Relaxed structures: Fe(110) on TiO2(101) (anatase structure)

The metal film is strained to fit the substrate, and the learned potential PET-MAD placed it. DFT then relaxed the substrate's upper half and the film's two nearest planes, with the rest of the film rigid.

The substrate's slab alone (36 O and 18 Ti atoms), relaxed in r2SCAN+rVV10:
54
Lattice="-4.1556 3.5429 0 -8.0713 -7.0857 0 0 0 27.6291" pbc="T T F"
O -8.068 -5.075 5.5
O -6.762 -1.533 5.5
O -5.457 2.01 5.5
O -9.415 -2.567 6.119
O -3.954 -2.567 6.119
O -2.648 0.976 6.119
Ti -9.578 -4.518 6.312
Ti -8.272 -0.976 6.312
Ti -2.812 -0.976 6.312
O -11.418 -3.841 6.902
O -5.957 -3.841 6.902
O -4.652 -0.298 6.902
Ti -6.956 -5.484 6.95
Ti -5.651 -1.941 6.95
Ti -4.346 1.602 6.95
O -8.734 -4.829 7.853
O -7.429 -1.286 7.853
O -1.968 -1.286 7.853
O -6.627 -5.606 8.957
O -5.321 -2.063 8.957
O -4.016 1.48 8.957
Ti -8.311 -4.986 9.723
Ti -7.006 -1.443 9.723
Ti -5.701 2.1 9.723
O -8.007 -3.086 9.87
O -6.702 0.457 9.87
O -1.241 0.457 9.87
O -10.067 -4.338 10.398
O -8.762 -0.796 10.398
O -3.301 -0.796 10.398
Ti -9.799 -2.426 10.512
Ti -4.338 -2.426 10.512
Ti -3.033 1.117 10.512
O -7.286 -5.363 11.332
O -5.981 -1.82 11.332
O -4.675 1.723 11.332
O -9.335 -2.596 12.423
O -3.874 -2.596 12.423
O -2.569 0.947 12.423
Ti -6.919 -5.498 13.365
O -12.084 -3.595 13.384
O -6.623 -3.595 13.384
Ti -5.614 -1.955 13.365
O -5.318 -0.052 13.384
Ti -4.309 1.587 13.365
Ti -8.464 -2.917 13.938
Ti -7.159 0.626 13.938
Ti -1.698 0.626 13.938
O -8.634 -4.866 14.149
O -7.329 -1.323 14.149
O -1.869 -1.323 14.149
O -9.968 -2.363 14.79
O -4.507 -2.363 14.79
O -3.202 1.18 14.79

The strained film alone (40 Fe atoms), relaxed in r2SCAN+rVV10:
40
Lattice="-4.1556 3.5429 0 -8.0713 -7.0857 0 0 0 27.6291" pbc="T T F"
Fe -9.031 -4.422 16.968
Fe -6.586 -3.713 16.968
Fe -4.141 -3.004 16.968
Fe -11.109 -2.65 16.968
Fe -8.664 -1.942 16.968
Fe -6.218 -1.233 16.968
Fe -3.773 -0.524 16.968
Fe -1.328 0.184 16.968
Fe -5.851 1.247 16.968
Fe -3.405 1.956 16.968
Fe -7.993 -5.307 18.986
Fe -5.548 -4.599 18.986
Fe -10.071 -3.536 18.986
Fe -7.625 -2.827 18.986
Fe -5.18 -2.119 18.986
Fe -2.735 -1.41 18.986
Fe -7.258 -0.347 18.986
Fe -4.812 0.361 18.986
Fe -2.367 1.07 18.986
Fe -4.445 2.841 18.986
Fe -9.044 -4.438 21.031
Fe -6.599 -3.729 21.031
Fe -4.153 -3.021 21.031
Fe -11.122 -2.666 21.031
Fe -8.676 -1.958 21.031
Fe -6.231 -1.249 21.031
Fe -3.786 -0.541 21.031
Fe -1.34 0.168 21.031
Fe -5.863 1.231 21.031
Fe -3.418 1.939 21.031
Fe -8.005 -5.324 23.05
Fe -5.56 -4.615 23.05
Fe -10.083 -3.552 23.05
Fe -7.637 -2.844 23.05
Fe -5.192 -2.135 23.05
Fe -2.747 -1.426 23.05
Fe -7.27 -0.363 23.05
Fe -4.824 0.345 23.05
Fe -2.379 1.054 23.05
Fe -4.457 2.825 23.05
